Relaxed surfaces of Hg2BeTe3 (Cmc21)

Miller indices refer to the conventional cell with roughly a = 13.3 Å, b = 7.7 Å, c = 7.3 Å. A slab's termination, or an adsorbate's site, needn't be the most stable one. Unless it was free, the lattice is the bulk crystal's, which may come from another functional.

A (100) slab (4 Be, 8 Hg and 12 Te atoms), relaxed in r2SCAN+rVV10:
24
Lattice="7.1945 0 0 0 7.5959 0 0 0 24.9627" pbc="T T F"
Te 6.43 1.553 7.05
Te 2.833 6.043 7.05
Hg 3.82 0.93 7.695
Hg 0.223 6.666 7.695
Be 7.085 2.602 9.131
Be 3.488 4.994 9.131
Te 2.38 2.8 9.221
Te 5.977 4.796 9.221
Te 6.338 1.391 11.127
Te 2.741 6.205 11.127
Hg 3.52 1.331 11.376
Hg 7.117 6.265 11.376
Hg 7.117 2.467 13.587
Hg 3.52 5.129 13.587
Te 2.741 2.407 13.835
Te 6.338 5.189 13.835
Te 5.977 0.998 15.742
Te 2.38 6.598 15.742
Be 3.488 1.196 15.832
Be 7.085 6.4 15.832
Hg 0.223 2.868 17.268
Hg 3.82 4.728 17.268
Te 2.833 2.245 17.913
Te 6.43 5.351 17.913

A (110) slab (4 Be, 8 Hg and 12 Te atoms), relaxed in r2SCAN+rVV10 with the first 8 atoms held:
24
Lattice="7.1945 0 0 0 7.5725 0 0 0 25.4844" pbc="T T F"
Te 6.406 6.181 11.309
Hg 3.593 6.205 11.473
Hg 7.19 1.321 11.619
Te 2.809 1.344 11.783
Hg 7.19 4.913 13.701
Be 3.55 2.445 13.819
Te 2.809 4.759 13.762
Te 6.023 2.358 13.968
Te 2.925 1.1 6.982
Te 6.022 6.089 7.288
Hg 0.297 0.802 7.709
Be 3.781 6.654 7.848
Te 2.429 5.14 9.108
Be 7.117 5.128 9.234
Hg 3.573 2.514 9.325
Te 6.397 2.794 9.359
Te 2.435 1.353 15.706
Be 7.126 1.317 15.905
Te 6.373 6.548 15.871
Hg 3.534 6.309 16.045
Hg 3.874 2.932 17.544
Hg 0.337 4.701 17.607
Te 6.479 2.2 18.068
Te 2.862 5.283 18.559

A (310) slab (6 Be, 12 Hg and 18 Te atoms), relaxed in r2SCAN+rVV10:
36
Lattice="7.1945 0 0 0 13.143 0 0 0 23.6106" pbc="T T F"
Te 6.525 8.803 6.858
Te 6.509 0.258 7.249
Te 6.009 4.1 7.367
Hg 4.041 8.659 7.93
Hg 3.944 0.069 8.1
Be 3.798 4.273 8.118
Hg 6.928 6.51 8.407
Te 2.39 2.388 8.527
Be 7.04 2.239 8.57
Te 2.678 6.312 8.56
Hg 6.952 10.979 8.593
Te 2.685 10.891 8.959
Te 6.344 2.157 10.901
Hg 3.527 2.127 11.17
Te 6.36 6.784 11.209
Te 5.976 10.689 11.249
Hg 3.546 6.632 11.285
Be 3.491 10.84 11.261
Be 7.089 8.807 12.349
Hg 7.144 13.015 12.326
Hg 7.124 4.376 12.441
Te 2.379 8.958 12.361
Te 2.762 12.863 12.401
Te 2.746 4.347 12.709
Te 6.282 8.756 14.651
Be 3.442 4.265 15.04
Hg 3.355 8.668 15.018
Te 6.275 0.192 15.05
Te 5.988 4.116 15.084
Hg 3.331 13.137 15.203
Be 0.2 2.231 15.492
Hg 0.347 6.434 15.51
Hg 0.443 10.988 15.681
Te 2.411 2.404 16.244
Te 2.912 6.246 16.362
Te 2.928 10.844 16.753

A (010) slab (6 Be, 12 Hg and 18 Te atoms), relaxed in r2SCAN+rVV10:
36
Lattice="7.1945 0 0 0 13.1024 0 0 0 23.6579" pbc="T T F"
Te 2.413 0 6.984
Te 2.933 4.64 7.263
Te 2.933 8.462 7.263
Be 0.309 0 7.973
Hg 0.357 4.362 8.062
Hg 0.357 8.741 8.062
Hg 3.304 2.161 8.511
Hg 3.304 10.941 8.511
Te 6.267 1.943 8.551
Te 6.267 11.159 8.551
Be 3.468 6.551 8.683
Te 6.006 6.551 8.949
Te 2.378 6.551 10.89
Be 7.089 6.551 11.155
Te 2.751 1.974 11.288
Hg 7.125 2.089 11.279
Hg 7.125 11.013 11.279
Te 2.751 11.129 11.288
Hg 3.528 4.462 12.379
Te 6.349 4.578 12.37
Te 6.349 8.525 12.37
Hg 3.528 8.64 12.379
Be 3.492 0 12.503
Te 5.975 0 12.768
Te 2.409 0 14.709
Be 7.065 0 14.975
Hg 6.902 4.39 15.147
Te 2.67 4.608 15.107
Te 2.67 8.494 15.107
Hg 6.902 8.712 15.147
Hg 3.954 2.189 15.595
Hg 3.954 10.913 15.595
Be 3.906 6.551 15.685
Te 6.53 1.911 16.395
Te 6.53 11.192 16.395
Te 6.01 6.551 16.674
